Relaxed structures: Pbca ZnSb(010) on I-42d CuGaSe2(101)

2 cells of ZnSb(010) on 3 of CuGaSe2(101), with [101] along [1-3-1]; the film is strained by +3.6% and −0.1% in the plane and −0.9% along its normal. The learned potential PET-MAD placed the film on the substrate, for up to three pairs of terminations. DFT then relaxed up to 6 Å on each side of the interface, with the rest of the substrate held and the rest of the film rigid, and the same atoms of each slab alone.

The interface (30 Cu, 30 Ga, 48 Sb, 60 Se and 48 Zn atoms), relaxed in r2SCAN+rVV10:
216
Lattice="8.3915 6.1885 0 -8.3915 6.1885 0 0 0 60.48" pbc="T T F"
Se -6.977 5.305 7.018
Se -1.382 5.305 7.018
Se 4.212 5.305 7.018
Se 1.314 2.914 8.029
Se -1.483 9.103 8.029
Se 4.111 9.103 8.029
Ga -5.987 7.027 8.207
Ga -0.393 7.027 8.207
Ga 5.201 7.027 8.207
Ga -2.809 4.657 8.803
Ga 2.785 4.657 8.803
Ga -0.012 10.845 8.803
Se -4.11 6.612 9.582
Se 1.484 6.612 9.582
Se 7.079 6.612 9.582
Cu 0.112 2.336 10.023
Cu -2.685 8.524 10.023
Cu 2.91 8.524 10.023
Se -1.396 4.105 10.72
Se 4.198 4.105 10.72
Se 1.401 10.294 10.72
Cu -5.627 5.978 11.335
Cu -0.032 5.978 11.335
Cu 5.562 5.978 11.335
Se 1.394 1.666 11.954
Se -1.404 7.855 11.954
Se 4.191 7.855 11.954
Ga -2.797 3.527 12.595
Ga 2.797 3.527 12.595
Ga 0 9.715 12.595
Se -4.217 5.39 13.218
Se 1.377 5.39 13.218
Se 6.971 5.39 13.218
Ga 0 1.065 13.842
Ga -2.797 7.253 13.842
Ga 2.797 7.253 13.842
Se -1.399 2.938 14.485
Se -4.196 9.126 14.485
Se 1.399 9.126 14.485
Cu -5.594 4.791 15.09
Cu 0 4.791 15.09
Cu 5.594 4.791 15.09
Se -6.971 6.654 15.714
Se -1.377 6.654 15.714
Se 4.217 6.654 15.714
Cu -2.797 2.329 16.337
Cu 2.797 2.329 16.337
Cu 0 8.518 16.337
Se -4.196 4.183 16.942
Se 1.399 4.183 16.942
Se -1.399 10.371 16.942
Ga -2.797 6.055 17.585
Ga 2.797 6.055 17.585
Ga 0 12.244 17.585
Se -1.42 1.73 18.209
Se -4.217 7.919 18.209
Se 1.377 7.919 18.209
Ga 0 3.593 18.832
Ga -2.797 9.782 18.832
Ga 2.797 9.782 18.832
Se -6.993 5.466 19.476
Se -1.399 5.466 19.476
Se 4.196 5.466 19.476
Cu -5.594 7.32 20.08
Cu 0 7.32 20.08
Cu 5.594 7.32 20.08
Se 1.42 2.994 20.704
Se -1.377 9.183 20.704
Se 4.217 9.183 20.704
Cu -2.797 4.858 21.328
Cu 2.797 4.858 21.328
Cu 0 11.046 21.328
Se -4.196 6.711 21.932
Se 1.399 6.711 21.932
Se 6.993 6.711 21.932
Ga 0 2.396 22.575
Ga -2.797 8.584 22.575
Ga 2.797 8.584 22.575
Se -1.42 4.259 23.199
Se 4.174 4.259 23.199
Se 1.377 10.447 23.199
Ga -5.594 6.122 23.823
Ga 0 6.122 23.823
Ga 5.594 6.122 23.823
Se 1.399 1.806 24.466
Se -1.399 7.995 24.466
Se 4.196 7.995 24.466
Cu -2.797 3.66 25.07
Cu 2.797 3.66 25.07
Cu 0 9.848 25.07
Se -4.174 5.523 25.694
Se 1.42 5.523 25.694
Se 7.014 5.523 25.694
Cu 0.027 1.167 26.334
Cu -2.765 7.36 26.346
Cu 2.849 7.358 26.366
Se -1.366 3.037 26.892
Se -4.193 9.206 26.894
Se 1.419 9.209 26.897
Ga -5.558 4.873 27.55
Ga -0.048 4.941 27.512
Ga 5.651 4.848 27.586
Se -1.381 6.832 28.24
Se 4.363 6.811 28.163
Se -7.085 6.66 28.25
Ga 2.671 2.436 28.674
Ga -2.645 2.51 28.898
Ga 0.144 8.627 28.884
Se 1.447 4.428 29.316
Se -4.142 4.383 29.449
Se -1.361 10.451 29.512
Cu 2.584 6.474 29.581
Cu -3.149 6.568 29.774
Cu 0.365 12.069 30.392
Se -1.176 1.734 30.729
Se -4.709 8.092 30.778
Se 1.555 8.164 30.774
Cu -2.555 8.933 30.812
Cu 0.053 3.693 31.07
Cu 2.454 10.345 31.229
Zn -5.173 6.143 32.285
Zn -3.989 3.962 32.847
Sb 0.559 11.402 32.889
Zn 2.351 7.046 33.035
Sb -1.669 8.105 32.994
Zn 4.495 3.5 33.099
Sb 0.476 5.12 33.087
Sb -1.878 2.235 33.3
Sb 4.713 6.366 34.091
Zn 0.666 1.218 34.334
Zn -1.702 10.576 34.28
Sb 2.231 3.343 34.368
Sb -3.595 6.536 34.388
Sb 2.196 9.549 34.368
Zn -1.651 4.761 34.628
Zn 0.336 7.621 34.624
Zn 4.489 7.483 36.593
Zn 2.505 4.498 36.719
Zn -5.931 4.515 36.765
Sb -7.893 6.457 36.846
Zn -3.84 7.67 36.762
Sb -1.863 9.605 36.813
Sb -1.905 3.323 36.861
Sb 0.486 6.437 36.931
Sb 2.317 2.023 38.112
Sb -3.688 5.115 38.127
Sb 4.703 5.115 38.127
Sb 2.317 8.212 38.112
Zn 0.333 3.984 38.253
Zn -1.72 7.105 38.27
Zn 6.671 7.105 38.27
Zn 0.333 10.172 38.253
Zn -3.862 3.981 40.536
Zn 4.529 3.981 40.536
Zn -5.915 7.102 40.523
Zn 2.476 7.102 40.523
Sb -1.879 2.022 40.685
Sb 0.511 5.114 40.663
Sb -1.879 8.21 40.685
Sb 0.511 11.302 40.663
Sb 2.29 3.352 41.933
Sb -3.71 6.436 41.924
Sb 4.681 6.436 41.924
Sb 2.29 9.541 41.933
Zn 0.327 1.36 42.079
Zn -1.726 4.475 42.066
Zn 0.327 7.548 42.079
Zn -1.726 10.664 42.066
Zn -5.922 4.477 44.344
Zn 2.469 4.477 44.344
Zn -3.872 7.553 44.332
Zn 4.519 7.553 44.332
Sb -1.909 3.351 44.478
Sb -7.908 6.439 44.49
Sb 0.484 6.439 44.49
Sb -1.909 9.539 44.478
Sb 2.317 2.023 45.732
Sb -3.688 5.115 45.747
Sb 4.703 5.115 45.747
Sb 2.317 8.212 45.732
Zn 0.333 3.984 45.873
Zn -1.72 7.105 45.89
Zn 6.671 7.105 45.89
Zn 0.333 10.172 45.873
Zn -5.915 7.102 48.143
Zn 2.476 7.102 48.143
Zn -3.862 3.981 48.156
Zn 4.529 3.981 48.156
Sb -1.879 2.022 48.305
Sb 0.511 5.114 48.283
Sb -1.879 8.21 48.305
Sb 0.511 11.302 48.283
Sb 2.316 3.34 49.528
Sb -3.704 6.432 49.52
Sb 4.687 6.432 49.52
Sb 2.316 9.528 49.528
Zn 0.358 1.351 49.703
Zn -1.731 4.464 49.696
Zn 0.358 7.539 49.703
Zn -1.731 10.652 49.696
Zn -5.592 4.352 51.947
Zn 2.799 4.352 51.947
Zn -4.181 7.422 51.944
Zn 4.21 7.422 51.944
Sb -2.063 3.293 52.085
Sb -7.701 6.388 52.092
Sb 0.691 6.388 52.092
Sb -2.063 9.482 52.085
Zn 0.448 3.683 52.679
Zn -1.818 6.788 52.689
Zn 6.574 6.788 52.689
Zn 0.448 9.871 52.679
Sb 2.286 2 53.62
Sb -3.653 5.09 53.62
Sb 4.739 5.09 53.62
Sb 2.286 8.189 53.62

The strained slab of Pbca ZnSb(010) alone (48 Sb and 48 Zn atoms), relaxed in r2SCAN+rVV10:
96
Lattice="8.3915 6.1885 0 -8.3915 6.1885 0 0 0 34.56" pbc="T T F"
Sb -1.766 2.026 6.835
Sb 0.724 5.121 6.837
Sb -1.766 8.214 6.835
Sb 0.724 11.309 6.837
Zn -3.588 3.748 7.753
Zn 4.803 3.748 7.753
Zn -5.853 6.849 7.757
Zn 2.539 6.849 7.758
Sb 2.31 3.343 8.387
Sb -3.356 6.433 8.379
Sb 5.036 6.433 8.379
Sb 2.31 9.531 8.388
Zn 0.156 1.255 8.509
Zn -1.207 4.352 8.5
Zn 0.156 7.444 8.509
Zn -1.207 10.54 8.5
Zn -5.765 4.495 10.79
Zn 2.626 4.495 10.79
Zn -3.672 7.574 10.783
Zn 4.719 7.574 10.783
Sb -1.712 3.388 10.946
Sb -1.712 9.576 10.946
Sb -7.741 6.481 10.956
Sb 0.65 6.481 10.956
Sb 2.481 2.047 12.189
Sb -3.525 5.139 12.204
Sb 4.867 5.139 12.204
Sb 2.481 8.236 12.189
Zn 0.497 4.008 12.331
Zn -1.556 7.129 12.347
Zn 6.835 7.129 12.347
Zn 0.497 10.196 12.331
Zn -3.698 4.005 14.614
Zn 4.693 4.005 14.614
Zn -5.752 7.126 14.601
Zn 2.64 7.126 14.601
Sb 0.674 5.138 14.74
Sb 0.674 11.326 14.74
Sb -1.715 2.046 14.762
Sb -1.715 8.234 14.762
Sb 2.454 3.376 16.011
Sb -3.547 6.46 16.002
Sb 4.845 6.46 16.002
Sb 2.454 9.565 16.011
Zn -1.562 4.499 16.143
Zn -1.563 10.688 16.143
Zn 0.491 1.384 16.156
Zn 0.491 7.572 16.156
Zn -5.758 4.501 18.422
Zn 2.633 4.501 18.422
Zn -3.708 7.577 18.409
Zn 4.683 7.577 18.409
Sb -1.746 3.375 18.555
Sb -7.744 6.463 18.568
Sb 0.648 6.463 18.568
Sb -1.746 9.563 18.555
Sb 2.481 2.047 19.809
Sb -3.525 5.139 19.824
Sb 4.867 5.139 19.824
Sb 2.481 8.236 19.809
Zn 0.497 4.008 19.951
Zn -1.556 7.129 19.967
Zn 6.835 7.129 19.967
Zn 0.497 10.196 19.951
Zn -3.698 4.005 22.233
Zn 4.693 4.005 22.233
Zn -5.752 7.126 22.22
Zn 2.64 7.126 22.22
Sb -1.715 2.046 22.382
Sb 0.674 5.138 22.36
Sb -1.715 8.234 22.382
Sb 0.674 11.326 22.36
Sb 2.479 3.364 23.605
Sb -3.541 6.456 23.597
Sb 4.851 6.456 23.597
Sb 2.479 9.552 23.605
Zn 0.521 1.375 23.781
Zn -1.567 4.488 23.773
Zn 0.521 7.563 23.781
Zn -1.567 10.676 23.773
Zn -5.428 4.376 26.025
Zn 2.963 4.376 26.025
Zn -4.017 7.446 26.021
Zn 4.374 7.446 26.021
Sb -1.899 3.317 26.162
Sb -7.537 6.412 26.169
Sb 0.855 6.412 26.169
Sb -1.899 9.506 26.162
Zn 0.612 3.707 26.756
Zn -1.654 6.812 26.766
Zn 6.738 6.812 26.766
Zn 0.612 9.895 26.756
Sb 2.45 2.025 27.697
Sb -3.489 5.114 27.698
Sb 4.902 5.114 27.698
Sb 2.45 8.213 27.697
